Relaxed structures from a DFT study of the coincidence interface of NiAl(110) with O-terminated α-quartz SiO2(0001)

They can include metastable forms and reference structures, such as a clean host or a free molecule. Learned potentials proposed many of the starting structures, and made any amorphous part.

A slab (Al58Ni58O96Si40), relaxed in r2SCAN with the first 24 atoms held:
252
Lattice="8.5906 0 0 0 20.2483 0 0 0 29.8395" pbc="T T F"
Si 1.661 1.992 22.673
Si 5.957 4.523 22.673
Si 1.661 7.054 22.673
Si 5.957 9.585 22.673
Si 1.661 12.116 22.673
Si 5.957 14.647 22.673
Si 1.661 17.178 22.673
Si 5.957 19.709 22.673
O 1.901 0.489 23.312
O 6.196 3.02 23.312
O 1.901 5.551 23.312
O 6.196 8.082 23.312
O 1.901 10.613 23.312
O 6.196 13.144 23.312
O 1.901 15.675 23.312
O 6.196 18.206 23.312
O 5.451 0.489 23.84
O 1.155 3.02 23.84
O 5.451 5.551 23.84
O 1.155 8.082 23.84
O 5.451 10.613 23.84
O 1.155 13.144 23.84
O 5.451 15.675 23.84
O 1.155 18.206 23.84
Al 1.349 5.991 6.649
Al 1.338 10.119 6.585
Al 4.208 10.125 6.59
Al 7.045 10.107 6.594
Al 4.208 5.979 6.65
Al 7.069 5.977 6.673
Ni 5.633 8.04 6.707
Ni 8.494 8.038 6.708
Ni 2.784 8.055 6.682
Al 7.054 14.186 6.749
Al 1.305 14.197 6.777
Al 4.198 14.197 6.779
Al 1.346 1.967 6.869
Al 4.192 1.972 6.896
Al 7.088 1.972 6.897
Ni 5.629 12.141 6.864
Ni 8.486 12.134 6.865
Ni 2.748 12.158 6.872
Al 1.32 18.214 6.89
Al 4.215 18.215 6.89
Al 7.048 18.232 6.897
Ni 2.761 3.99 6.986
Ni 5.64 3.977 7.001
Ni 8.528 3.985 6.99
Ni 2.752 16.198 7.047
Ni 5.653 16.195 7.065
Ni 8.453 16.208 7.074
Ni 2.776 20.217 7.123
Ni 5.618 20.235 7.132
Ni 8.511 20.219 7.133
Al 7.037 8.048 8.617
Al 1.38 8.068 8.586
Al 4.206 8.073 8.596
Ni 2.776 10.122 8.692
Ni 5.62 10.109 8.731
Ni 8.491 10.069 8.669
Ni 5.613 6.041 8.777
Ni 8.523 6.044 8.764
Ni 2.789 6.055 8.765
Al 1.303 12.14 8.795
Al 7.057 12.116 8.789
Al 4.198 12.153 8.779
Al 1.347 4.031 8.924
Al 4.185 4.01 8.893
Al 7.105 4.031 8.898
Ni 5.655 14.136 8.879
Ni 2.74 14.169 8.878
Ni 8.438 14.152 8.885
Al 1.369 0.005 9.041
Al 7.053 0.008 9.034
Ni 5.658 2.006 9.024
Al 1.312 16.198 8.974
Al 4.2 16.183 8.966
Al 7.033 16.206 9.031
Ni 2.78 18.193 8.957
Ni 5.63 18.215 9.04
Ni 8.454 18.223 9.032
Al 4.195 0.02 9.061
Ni 2.742 2.013 9.061
Ni 8.544 2.01 9.052
Ni 8.545 7.996 10.474
Ni 2.86 8.081 10.587
Ni 5.518 8.079 10.629
Al 1.319 10.063 10.65
Al 7.108 10.022 10.673
Al 4.161 10.146 10.696
Ni 5.642 4.076 10.778
Al 4.201 6.018 10.841
Al 1.455 6.111 10.826
Al 6.983 6.101 10.811
Ni 2.75 12.168 10.812
Al 4.204 14.136 10.836
Ni 2.751 4.05 10.935
Ni 8.545 4.132 10.933
Ni 5.653 12.118 10.868
Ni 8.417 12.149 10.87
Al 1.262 14.176 10.852
Al 7.03 14.201 10.922
Al 1.345 18.29 10.917
Ni 8.479 0.06 10.982
Al 4.258 2.094 11.035
Ni 2.784 16.158 11.019
Al 4.166 18.312 10.955
Ni 5.671 0.102 11.117
Al 7.104 2.142 11.064
Ni 8.487 16.248 11.075
Al 7.029 18.249 11.088
Ni 2.776 0.114 11.174
Al 1.292 2.08 11.223
Ni 5.479 16.267 11.176
Ni 7.179 8.159 12.391
Ni 8.51 6.241 12.542
Ni 1.315 8.126 12.451
Ni 5.696 10.056 12.514
Ni 2.628 10.098 12.587
Ni 8.562 10.113 12.58
Al 4.136 8.205 12.682
Ni 2.698 14.005 12.66
Ni 2.657 17.993 12.74
Al 1.304 12.078 12.836
Ni 5.576 14.149 12.765
Ni 8.46 14.062 12.807
Ni 0.097 18.174 12.835
Ni 2.918 2.272 12.939
Al 4.178 11.901 12.915
Ni 5.452 18.674 12.92
Al 7.312 0.01 13.035
Al 6.963 16.213 13.034
Al 1.478 4.386 13.145
Al 7.047 12.062 13.089
Al 1.325 16.035 13.161
Al 4.129 16.117 13.33
Al 1.929 20.221 13.406
O 0.219 5.179 14.173
O 2.734 4.019 14.313
O 4.635 12.953 14.267
O 4.362 17.621 14.347
O 0.344 20.159 14.291
Al 5.03 0.509 14.431
O 4.368 2.119 14.434
O 4.488 7.794 14.384
O 3.14 15.016 14.427
O 6.829 1.043 14.544
O 0.408 15.151 14.457
Al 6.357 8.687 14.601
Al 1.005 8.678 14.677
O 7.041 16.783 14.69
O 3.18 19.933 14.712
O 7.062 7.1 14.837
O 7.009 11.903 14.834
O 8.083 9.546 15.134
Si 3.776 3.335 15.365
Si 8.138 6.054 15.386
O 2.492 9.345 15.361
Si 3.892 13.876 15.391
Si 8.148 0.717 15.508
Si 3.839 18.643 15.497
Si 8.15 16.018 15.583
Si 3.798 8.488 15.694
Si 7.932 11.075 15.82
O 4.927 4.326 15.93
O 0.818 7.092 15.913
O 0.492 1.903 16.034
O 0.717 11.857 16.047
O 5.14 19.594 15.996
O 5.228 9.329 16.09
O 4.976 14.729 16.189
O 0.597 17.1 16.183
O 3.002 12.937 16.344
O 7.467 5.072 16.465
O 2.978 2.642 16.581
O 3.046 17.916 16.643
O 7.503 15.085 16.718
O 7.612 20.04 16.698
O 3.349 7.4 16.791
Si 6.028 4.6 17.133
O 7.274 10.612 17.208
Si 1.775 12.294 17.22
Si 1.614 2.09 17.254
Si 1.818 7.149 17.324
Si 6.073 14.683 17.39
Si 1.693 17.306 17.363
Si 6.167 19.708 17.361
Si 5.976 9.749 17.597
O 1.87 0.642 17.898
O 6.246 3.196 17.884
O 1.731 5.7 17.949
O 2.09 10.939 18.029
O 6.147 13.186 17.957
O 2.027 15.889 18.014
O 6.172 18.263 17.988
O 5.534 5.779 18.104
O 1.282 8.415 18.128
O 5.6 0.688 18.196
O 6.288 8.301 18.16
O 1.194 13.424 18.193
O 1.067 3.182 18.275
O 5.086 10.756 18.441
O 1.152 18.407 18.371
O 5.583 15.766 18.461
Si 5.772 2.11 19.021
Si 1.528 9.775 19.042
Si 1.376 4.558 19.087
Si 5.726 7.065 19.095
Si 5.605 12.176 19.128
Si 1.416 14.785 19.069
Si 1.423 19.839 19.088
Si 5.709 17.212 19.176
O 4.355 2.531 19.634
O 8.582 15.286 19.619
O 0.022 0.068 19.691
O 4.309 7.511 19.693
O 0.116 10.171 19.683
O 4.262 12.79 19.717
O 4.288 17.724 19.7
O 0.011 4.996 19.773
O 6.903 1.958 20.126
O 2.631 4.414 20.057
O 2.652 9.472 20.121
O 6.821 11.925 20.128
O 2.618 19.696 20.135
O 6.845 6.84 20.195
O 2.487 14.595 20.234
O 6.864 17.172 20.268
Si 3.722 3.473 20.835
Si 7.984 1.004 20.887
Si 8.003 5.979 20.935
Si 3.724 8.511 20.871
Si 8.002 11.07 20.872
Si 3.644 13.693 20.93
Si 7.987 16.163 20.885
Si 3.687 18.709 20.879
O 0.565 1.935 21.444
O 4.896 4.415 21.401
O 0.577 6.96 21.426
O 4.901 9.452 21.409
O 0.552 12.045 21.442
O 0.581 17.079 21.438
O 4.88 19.624 21.422
O 4.825 14.624 21.472
O 3.009 2.552 21.922
O 7.316 15.168 21.933
O 7.3 0.053 21.96
O 3.023 7.606 21.972
O 7.33 10.114 21.957
O 3.021 12.691 21.998
O 3 17.779 21.968
O 7.355 5.064 22.057

A slab (Al59Ni59O96Si40), relaxed in r2SCAN with the first 24 atoms held:
254
Lattice="8.5906 0 0 0 20.2483 0 0 0 29.8395" pbc="T T F"
Si 1.661 1.992 22.673
Si 5.957 4.523 22.673
Si 1.661 7.054 22.673
Si 5.957 9.585 22.673
Si 1.661 12.116 22.673
Si 5.957 14.647 22.673
Si 1.661 17.178 22.673
Si 5.957 19.709 22.673
O 1.901 0.489 23.312
O 6.196 3.02 23.312
O 1.901 5.551 23.312
O 6.196 8.082 23.312
O 1.901 10.613 23.312
O 6.196 13.144 23.312
O 1.901 15.675 23.312
O 6.196 18.206 23.312
O 5.451 0.489 23.84
O 1.155 3.02 23.84
O 5.451 5.551 23.84
O 1.155 8.082 23.84
O 5.451 10.613 23.84
O 1.155 13.144 23.84
O 5.451 15.675 23.84
O 1.155 18.206 23.84
Al 1.671 10.061 6.699
Al 4.569 10.054 6.735
Al 7.407 10.05 6.738
Al 1.679 14.152 6.724
Al 1.711 1.999 6.845
Al 4.556 1.996 6.846
Ni 3.097 12.109 6.847
Al 4.536 14.159 6.751
Al 7.394 14.156 6.757
Al 1.657 18.204 6.785
Al 4.559 18.195 6.788
Al 7.403 18.201 6.796
Al 7.402 2.017 6.868
Al 1.716 6.022 6.873
Al 4.547 6.033 6.894
Al 7.427 6.014 6.898
Ni 0.237 12.104 6.875
Ni 5.993 12.11 6.864
Ni 3.096 16.176 6.949
Ni 0.274 8.033 6.98
Ni 5.984 8.043 7.03
Ni 3.119 8.055 7.004
Ni 0.23 16.173 6.978
Ni 5.98 16.166 6.99
Ni 0.229 20.238 7.014
Ni 3.123 20.206 7.002
Ni 5.994 20.222 7.025
Ni 0.295 4.013 7.079
Ni 3.147 4.011 7.114
Ni 5.954 4.024 7.111
Al 4.554 12.119 8.736
Ni 0.258 10.087 8.819
Ni 3.098 10.099 8.765
Al 1.659 12.114 8.772
Al 7.403 12.123 8.795
Ni 0.268 14.14 8.849
Ni 0.279 1.998 8.943
Al 4.547 8.041 8.941
Al 7.453 8.045 8.911
Al 1.683 8.06 8.919
Ni 5.992 10.07 8.872
Ni 3.094 14.143 8.896
Ni 5.938 14.15 8.912
Al 1.679 16.168 8.869
Al 4.51 16.162 8.879
Al 7.398 16.161 8.917
Ni 0.227 18.188 8.926
Ni 3.104 18.202 8.855
Ni 5.976 18.179 8.926
Al 1.672 20.22 8.911
Al 4.549 20.214 8.934
Ni 3.147 1.977 8.956
Ni 5.96 1.996 8.981
Al 1.723 4.027 9.016
Al 7.444 4.022 8.976
Ni 0.313 6.03 9.033
Ni 6.006 6.04 9.031
Al 7.416 20.213 8.96
Al 4.54 4.036 9.063
Ni 3.096 6.048 9.082
Ni 3.116 12.082 10.668
Al 1.685 10.086 10.818
Al 4.459 10.113 10.755
Al 7.463 10.137 10.82
Ni 5.959 12.106 10.771
Al 7.446 14.143 10.8
Al 1.696 18.213 10.84
Al 7.445 1.944 10.901
Al 1.708 2.007 10.923
Ni 0.239 12.152 10.852
Al 1.686 14.137 10.891
Al 4.427 14.105 10.941
Ni 5.862 16.136 10.922
Ni 3.051 16.151 10.929
Al 7.381 18.133 10.934
Al 4.489 18.17 10.862
Ni 3.081 0.013 10.951
Al 4.567 2.028 10.998
Ni 0.292 4.024 11.026
Ni 6.105 4.026 11.038
Al 4.561 6.065 11.033
Al 7.505 6.079 11.014
Ni 0.243 8.126 10.98
Ni 3.075 8.06 10.951
Ni 6.098 8.063 10.964
Ni 0.323 16.138 10.956
Ni 5.959 20.183 10.994
Ni 0.296 20.185 11.057
Ni 3.033 4.107 11.186
Al 1.675 6.117 11.198
Ni 5.872 10.128 12.548
Ni 6.023 14.155 12.594
Ni 3.096 10.157 12.713
Ni 0.283 10.441 12.717
Al 1.866 12.221 12.722
Ni 4.462 12.276 12.699
Ni 2.963 17.818 12.73
Ni 0.359 18.042 12.727
Ni 0.322 2.033 12.775
Ni 3.017 1.963 12.833
Al 4.597 8.176 12.819
Ni 0.177 13.954 12.792
Al 7.398 16.111 12.842
Ni 5.832 18.137 12.785
Ni 6.21 1.989 12.878
Ni 6.058 6.016 12.879
Al 4.459 20.179 12.915
Al 4.696 3.979 12.959
Al 7.488 4.064 13.032
Al 7.391 19.958 12.974
Ni 3.338 5.97 13.136
Al 7.114 12.144 13.143
Al 7.517 8.467 13.335
Al 2.043 15.591 13.342
Al 1.524 4.108 13.38
Al 1.727 20.156 13.391
O 3.299 19.371 14.169
O 7.297 0.97 14.274
O 4.317 2.864 14.312
O 0 4.817 14.284
O 7.215 6.995 14.317
O 4.159 7.452 14.386
O 3.412 14.889 14.417
Al 5.236 15.667 14.413
O 8.514 9.581 14.464
O 0.733 15.03 14.506
O 4.763 17.364 14.512
O 7.025 16.194 14.647
O 2.583 4.692 14.697
O 3.291 9.896 14.715
Al 5.019 10.761 14.696
O 4.355 12.409 14.709
O 6.804 11.524 14.919
O 0.818 19.937 14.887
Si 8.048 5.999 15.337
Si 3.962 18.465 15.415
Si 3.577 3.686 15.534
Si 3.777 8.561 15.51
Si 3.81 13.69 15.492
Si 8.285 0.629 15.566
Si 8.095 10.721 15.576
Si 8.304 15.746 15.571
O 0.627 6.865 16.019
O 0.632 11.812 15.981
O 5.128 14.612 16.017
O 5.162 9.419 16.071
O 4.917 19.516 16.136
O 0.328 1.972 16.189
O 0.426 17.04 16.178
O 4.657 4.585 16.287
O 7.144 5.242 16.421
O 2.94 17.696 16.364
O 2.843 2.623 16.465
O 2.83 13.124 16.599
O 2.99 7.851 16.674
O 7.645 14.806 16.702
O 7.427 20.086 16.652
O 7.557 9.979 16.894
Si 1.529 2.15 17.294
Si 5.92 4.62 17.31
Si 1.62 7.189 17.288
Si 1.589 12.246 17.255
Si 1.636 17.261 17.256
Si 6.016 19.717 17.341
Si 6.185 14.584 17.37
Si 6.129 9.512 17.473
O 6.232 3.135 17.84
O 6.077 13.098 17.908
O 1.903 15.816 17.924
O 1.844 0.726 17.963
O 1.936 5.802 18.013
O 6.195 8.034 18.012
O 1.986 10.855 17.959
O 6.2 18.282 18.018
O 1.045 8.35 18.228
O 1.231 18.43 18.246
O 5.493 0.653 18.272
O 1.102 3.31 18.295
O 0.972 13.317 18.273
O 5.657 15.763 18.295
O 5.46 10.631 18.391
O 5.527 5.593 18.51
Si 5.75 2.084 19.019
Si 1.422 9.724 19.037
Si 1.376 14.715 19.041
Si 1.415 4.684 19.103
Si 5.667 12.079 19.137
Si 5.736 17.19 19.127
Si 1.446 19.826 19.064
Si 5.689 7.034 19.217
O 4.362 2.595 19.644
O 0.007 5.175 19.689
O 4.279 7.579 19.722
O 0.036 10.223 19.664
O 4.277 12.591 19.716
O 0.005 15.243 19.676
O 4.298 17.624 19.684
O 0.049 20.233 19.727
O 6.922 1.924 20.091
O 2.58 9.489 20.106
O 2.572 14.499 20.076
O 2.656 19.63 20.086
O 2.584 4.455 20.161
O 6.859 12.041 20.182
O 6.853 17.089 20.247
O 6.828 7.013 20.323
Si 3.711 18.648 20.849
Si 7.996 0.975 20.871
Si 3.707 3.497 20.86
Si 7.985 6.048 20.936
Si 3.68 8.571 20.886
Si 7.995 11.107 20.894
Si 3.685 13.606 20.873
Si 7.995 16.146 20.913
O 0.572 1.914 21.436
O 4.87 4.441 21.437
O 0.576 6.993 21.448
O 4.863 9.51 21.426
O 0.567 12.056 21.443
O 4.872 14.546 21.408
O 0.575 17.091 21.44
O 4.899 19.566 21.406
O 3.019 2.54 21.936
O 7.297 0.059 21.968
O 7.343 5.055 22
O 3.013 7.649 21.994
O 7.318 10.136 21.956
O 3.016 12.697 21.988
O 7.336 15.172 21.983
O 3.006 17.749 21.955

A slab (Al62Ni62O96Si40), relaxed in r2SCAN with the first 24 atoms held:
260
Lattice="8.5906 0 0 0 20.2483 0 0 0 29.8395" pbc="T T F"
Si 1.661 1.992 22.673
Si 5.957 4.523 22.673
Si 1.661 7.054 22.673
Si 5.957 9.585 22.673
Si 1.661 12.116 22.673
Si 5.957 14.647 22.673
Si 1.661 17.178 22.673
Si 5.957 19.709 22.673
O 1.901 0.489 23.312
O 6.196 3.02 23.312
O 1.901 5.551 23.312
O 6.196 8.082 23.312
O 1.901 10.613 23.312
O 6.196 13.144 23.312
O 1.901 15.675 23.312
O 6.196 18.206 23.312
O 5.451 0.489 23.84
O 1.155 3.02 23.84
O 5.451 5.551 23.84
O 1.155 8.082 23.84
O 5.451 10.613 23.84
O 1.155 13.144 23.84
O 5.451 15.675 23.84
O 1.155 18.206 23.84
Al 1.75 1.125 6.323
Al 4.631 1.122 6.33
Al 7.47 1.114 6.323
Al 4.622 5.187 6.342
Al 7.506 5.2 6.309
Al 1.741 5.195 6.354
Al 1.776 9.242 6.382
Al 4.624 9.245 6.356
Al 7.46 9.251 6.373
Al 1.748 13.279 6.399
Al 4.606 13.299 6.401
Al 7.492 13.287 6.401
Al 1.746 17.338 6.378
Al 4.62 17.326 6.396
Al 7.481 17.326 6.4
Ni 0.314 3.158 6.487
Ni 3.168 3.161 6.492
Ni 6.082 3.161 6.467
Ni 0.317 7.23 6.538
Ni 3.205 7.203 6.543
Ni 6.053 7.213 6.542
Ni 0.33 11.253 6.599
Ni 3.192 11.262 6.602
Ni 6.033 11.285 6.579
Ni 0.33 15.309 6.601
Ni 3.17 15.317 6.595
Ni 6.05 15.305 6.599
Ni 6.048 19.344 6.587
Ni 0.317 19.354 6.564
Ni 3.19 19.359 6.565
Ni 0.299 1.133 8.421
Ni 3.178 1.152 8.424
Al 1.718 3.176 8.407
Al 4.657 3.154 8.357
Al 7.482 3.152 8.411
Ni 6.11 5.183 8.405
Al 1.768 7.202 8.442
Ni 6.07 1.118 8.468
Ni 0.311 5.192 8.534
Ni 3.169 5.178 8.465
Al 4.642 7.202 8.464
Al 7.467 7.212 8.459
Ni 0.317 9.233 8.456
Ni 3.228 9.228 8.507
Ni 6.024 9.246 8.488
Al 1.768 11.245 8.522
Al 4.623 11.274 8.521
Al 7.457 11.259 8.493
Ni 0.319 13.259 8.534
Ni 3.177 13.289 8.507
Ni 6.046 13.292 8.523
Al 1.734 15.305 8.522
Al 4.591 15.315 8.507
Al 7.513 15.307 8.512
Ni 0.326 17.349 8.517
Ni 3.176 17.344 8.497
Ni 6.052 17.329 8.532
Al 4.616 19.349 8.493
Al 1.751 19.371 8.478
Al 7.488 19.352 8.499
Ni 3.24 3.21 10.282
Al 4.738 5.151 10.335
Al 4.581 1.132 10.398
Al 1.731 1.188 10.372
Ni 6.062 3.101 10.413
Ni 0.305 7.22 10.398
Ni 3.234 7.179 10.44
Al 1.784 9.189 10.442
Al 7.469 9.211 10.432
Ni 6.09 15.343 10.434
Al 7.496 1.111 10.489
Ni 0.222 3.134 10.458
Al 7.497 5.156 10.537
Al 4.607 9.199 10.543
Ni 0.267 11.218 10.513
Al 1.738 13.26 10.491
Al 4.609 13.337 10.511
Al 7.48 13.28 10.513
Al 1.753 17.342 10.48
Al 4.585 17.299 10.516
Al 7.51 17.346 10.518
Ni 3.175 19.334 10.532
Ni 6.07 19.357 10.538
Al 1.649 5.185 10.594
Ni 6.064 7.163 10.638
Ni 6.03 11.247 10.596
Ni 3.248 11.266 10.579
Ni 3.087 15.294 10.55
Ni 0.338 19.375 10.559
Ni 0.335 15.316 10.658
Ni 3.352 5.252 12.112
Ni 3.073 1.117 12.209
Ni 1.811 3.251 12.246
Ni 0.462 1.239 12.347
Ni 5.913 1.188 12.255
Ni 0.368 9.189 12.3
Ni 6.059 13.228 12.336
Ni 6.02 17.436 12.346
Ni 6.041 4.93 12.392
Ni 3.081 9.225 12.412
Ni 6.132 9.206 12.366
Ni 3.137 13.176 12.36
Ni 0.342 13.325 12.375
Ni 4.713 15.284 12.384
Ni 3.098 17.133 12.381
Ni 0.408 17.35 12.391
Ni 1.736 7.143 12.462
Al 1.719 11.231 12.487
Al 4.287 3.136 12.564
Al 7.637 7.062 12.593
Al 7.344 15.328 12.637
Al 4.6 19.424 12.62
Al 7.485 11.204 12.744
Al 1.878 19.272 12.714
Al 7.536 19.397 12.724
Al 4.567 7.153 12.766
Al 4.64 11.142 12.886
Al 8.15 3.638 13.059
Al 1.942 15.184 13.335
Al 1.948 5.121 13.871
O 8.295 0.248 14.003
O 3.348 19.033 13.989
O 3.343 14.203 14.085
O 4.399 2.865 14.434
O 7.516 11.682 14.444
O 4.744 12.038 14.44
O 7.175 15.854 14.428
Al 5.972 3.772 14.474
O 0.258 4.886 14.475
O 4.828 7.523 14.543
Al 1.222 8.494 14.495
Al 5.366 15.894 14.529
O 7.297 2.59 14.619
O 7.404 7.01 14.583
Al 6.554 8.639 14.596
O 0.992 15.04 14.801
O 2.73 9.175 15.122
O 8.325 9.344 15.201
Si 4.088 13.271 15.227
Si 7.985 1.213 15.298
O 4.832 17.279 15.344
O 2.767 4.797 15.371
Si 8.313 6.024 15.509
Si 3.822 18.497 15.519
Si 8.349 15.663 15.589
Si 3.728 3.61 15.75
Si 3.998 8.365 15.66
Si 8.197 10.95 15.685
O 5.169 14.476 15.794
O 0.726 1.766 16.02
O 0.981 7.026 15.959
O 5.377 9.294 16.039
O 0.95 11.737 16.034
O 5.256 4.299 16.136
O 4.578 19.743 16.207
O 7.044 0.369 16.281
O 0.115 17.07 16.284
O 2.511 18.027 16.287
O 3.254 12.785 16.499
O 7.544 5.307 16.709
O 7.62 14.71 16.672
O 3.153 2.548 16.769
O 3.469 7.457 16.878
O 7.304 10.724 17.013
Si 5.852 19.966 17.207
Si 1.687 2.041 17.323
Si 1.916 12.229 17.258
Si 6.115 14.623 17.257
Si 1.398 17.366 17.259
Si 1.948 7.161 17.394
Si 6.225 4.709 17.474
Si 6.09 9.798 17.52
O 1.886 15.963 17.891
O 6.23 18.553 17.884
O 5.935 13.233 17.977
O 5.647 15.961 17.996
O 1.91 0.657 18.061
O 1.862 5.736 18.06
O 2.167 10.904 18.126
O 1.295 13.42 18.122
O 1.09 3.236 18.22
O 6.434 3.306 18.169
O 1.334 8.414 18.158
O 6.401 8.364 18.155
O 5.481 0.841 18.277
O 5.532 5.871 18.288
O 5.165 10.739 18.396
O 0.994 18.442 18.354
Si 5.804 17.342 18.919
Si 1.46 14.805 18.982
Si 1.345 4.581 19.112
Si 1.513 9.767 19.094
Si 1.383 19.801 19.147
Si 5.75 2.164 19.162
Si 5.76 7.234 19.177
Si 5.563 12.153 19.151
O 0.059 10.183 19.625
O 0.047 15.185 19.638
O 4.39 17.717 19.597
O 0.001 0.086 19.747
O 4.321 2.687 19.652
O 8.52 5.08 19.675
O 4.317 7.684 19.684
O 4.209 12.649 19.798
O 6.95 17.102 20.001
O 6.837 11.974 20.091
O 2.61 14.654 20.082
O 2.491 4.419 20.201
O 2.592 19.555 20.154
O 6.809 1.921 20.314
O 6.847 6.985 20.297
O 2.538 9.489 20.269
Si 7.989 11.083 20.848
Si 8.002 16.15 20.818
Si 3.737 18.612 20.835
Si 3.672 3.533 20.904
Si 7.99 6.016 20.929
Si 3.69 8.568 20.933
Si 3.644 13.706 20.908
Si 7.977 0.993 20.957
O 4.846 4.483 21.444
O 0.607 6.945 21.407
O 4.86 9.521 21.446
O 0.561 12.02 21.427
O 4.853 14.599 21.44
O 0.568 17.077 21.429
O 4.9 19.567 21.406
O 0.564 1.956 21.45
O 7.308 10.119 21.916
O 7.278 15.226 21.899
O 3.036 17.675 21.922
O 7.346 0.019 22.04
O 3.033 2.535 21.964
O 7.343 5.05 22.005
O 3.051 7.575 21.992
O 2.97 12.79 22.012
